Relaxed point defects in HoSeBr (Pmmn)

Each is one defect in a periodic cell, named by the atoms that it adds and removes. Nearby atoms may have rearranged, and its site needn't be the most stable one. Unless it was free, the lattice is the bulk crystal's, which may come from another functional.

One interstitial Cl atom (Br16ClHo16Se16, charge -1), relaxed in r2SCAN+rVV10:
49
Lattice="-8.1376 0 7.9226 -8.1376 0 -7.9226 0 -11.1779 7.9226" pbc="T T T"
Br -5.086 -0.008 -4.946
Br -11.219 -1.308 -3.062
Br -7.203 -1.623 -2.991
Ho -9.151 -6.937 -1.189
Ho -5.081 -1.339 -1.186
Ho -13.218 -1.324 -1.113
Ho -9.192 -1.303 -1.138
Se -9.172 -4.128 -0.894
Se -5.084 -4.137 -0.882
Se -11.192 -6.941 0.813
Se -7.221 -6.87 0.764
Se -15.297 -1.379 0.806
Se -11.143 -1.377 0.805
Se -7.106 -1.328 0.807
Se -3.061 -1.326 0.812
Ho -11.182 -4.128 1.09
Ho -7.135 -4.132 1.08
Ho -3.034 -4.132 1.079
Ho -6.936 -9.69 1.424
Cl -5.088 -8.204 2.652
Br -13.222 -4.188 2.992
Br -9.149 -4.142 3.004
Br -5.083 -4.086 2.982
Br -1.02 -4.148 3.006
Br -9.167 -9.732 3.116
Br -15.22 -6.962 4.859
Br -11.226 -6.961 4.86
Br -7.128 -6.801 4.873
Br -3.041 -6.824 4.87
Br -11.099 -1.605 4.93
Br -7.086 -1.307 4.866
Ho -9.155 -6.94 6.734
Ho -13.223 -6.936 6.824
Ho -5.082 -6.922 6.769
Ho -9.113 -1.306 6.789
Se -5.085 -9.721 7.03
Se -9.136 -4.128 7.026
Se -5.086 -4.128 7.037
Se -13.222 -9.723 7.189
Se -9.265 -9.709 7.185
Se -0.906 -9.709 7.186
Se -11.084 -6.868 8.691
Se -7.115 -6.944 8.735
Ho -7.155 -9.725 9.04
Ho -3.015 -9.723 9.04
Ho -7.129 -4.13 9.013
Ho -11.376 -9.687 9.351
Br -5.084 -9.724 10.927
Br -9.138 -9.733 11.037

One interstitial Cl atom (Br16ClHo16Se16, charge +1), loosely relaxed in r2SCAN+rVV10:
49
Lattice="-8.1376 0 7.9226 -8.1376 0 -7.9226 0 -11.1779 7.9226" pbc="T T T"
Br -7.135 -1.39 -3.039
Br -11.252 -1.333 -3.048
Ho -9.206 -1.399 -1.178
Ho -9.318 -6.99 -1.078
Ho -13.251 -1.361 -1.137
Ho -5.112 -1.436 -1.14
Se -9.221 -4.192 -0.804
Se -5.105 -4.247 -0.793
Se -3.081 -1.464 0.839
Se -15.302 -1.354 0.832
Se -7.163 -1.44 0.827
Se -11.219 -1.332 0.834
Se -11.33 -6.986 0.905
Se -7.347 -6.987 0.871
Ho -7.17 -9.78 1.195
Ho -3.027 -4.322 1.173
Ho -7.171 -4.192 1.196
Ho -11.246 -4.126 1.178
Cl -4.131 -6.986 1.309
Br -5.092 -9.914 3.055
Br -9.216 -9.744 3.092
Br -13.285 -4.227 3.084
Br -9.215 -4.226 3.094
Br -5.097 -4.058 3.058
Br -1.048 -3.904 3.097
Br -6.981 -6.985 4.764
Br -3.12 -6.98 4.833
Br -15.476 -6.99 4.856
Br -11.249 -1.465 4.873
Br -7.138 -1.407 4.891
Br -11.332 -6.984 5.036
Ho -9.049 -6.987 6.495
Ho -13.533 -6.988 6.755
Ho -5.045 -6.987 6.76
Ho -9.208 -1.401 6.751
Se -9.16 -9.767 7.057
Se -5.152 -9.778 7.114
Se -1.082 -9.785 7.116
Se -13.24 -9.727 7.13
Se -9.161 -4.21 7.063
Se -5.154 -4.195 7.121
Se -7.213 -6.985 8.906
Ho -7.167 -9.91 9.104
Ho -3.11 -9.85 9.099
Ho -11.155 -9.658 9.098
Ho -7.17 -4.061 9.111
Se -9.647 -6.988 9.241
Br -9.178 -10.075 11.018
Br -5.148 -9.748 11.003

One interstitial Cl atom (Br16ClHo16Se16, atomic moments summing to 0.8 μB), relaxed in r2SCAN+rVV10:
49
Lattice="-8.1376 0 7.9226 -8.1376 0 -7.9226 0 -11.1779 7.9226" pbc="T T T"
Br -11.183 -1.331 -3.083
Br -7.155 -1.603 -2.955
Ho -9.149 -6.925 -1.178
Ho -13.205 -1.354 -1.191
Ho -9.175 -1.322 -1.136
Ho -5.091 -1.345 -1.094
Se -9.157 -4.132 -0.86
Se -5.069 -4.129 -0.845
Se -11.173 -6.933 0.833
Se -7.161 -6.862 0.753
Se -15.273 -1.393 0.803
Se -11.164 -1.374 0.781
Se -7.134 -1.325 0.861
Se -3.035 -1.32 0.863
Ho -11.181 -4.137 1.112
Ho -7.125 -4.117 1.122
Ho -3.052 -4.113 1.153
Ho -6.995 -9.628 1.267
Cl -4.974 -8.311 2.638
Br -5.264 -11.167 2.811
Br -1.012 -4.156 3.046
Br -13.197 -4.15 3.044
Br -9.155 -4.135 3.027
Br -5.095 -4.129 3.042
Br -9.118 -9.735 3.08
Br -15.245 -6.937 4.837
Br -11.179 -6.931 4.835
Br -7.102 -6.862 4.872
Br -3.043 -6.829 4.892
Br -11.17 -1.446 4.925
Br -7.132 -1.324 4.868
Ho -13.213 -6.914 6.737
Ho -9.129 -6.95 6.727
Ho -5.07 -6.934 6.791
Ho -9.165 -1.302 6.775
Se -13.228 -9.727 7.088
Se -9.228 -9.717 7.149
Se -5.09 -9.731 7.072
Se -9.135 -4.119 7.107
Se -5.096 -4.147 7.065
Se -0.945 -9.715 7.152
Se -11.121 -6.864 8.674
Se -7.124 -6.948 8.751
Ho -7.153 -9.725 9.081
Ho -3.026 -9.709 9.079
Ho -7.102 -4.177 9.082
Ho -11.332 -9.724 9.198
Br -9.2 -9.724 11.004
Br -5.087 -9.718 10.964
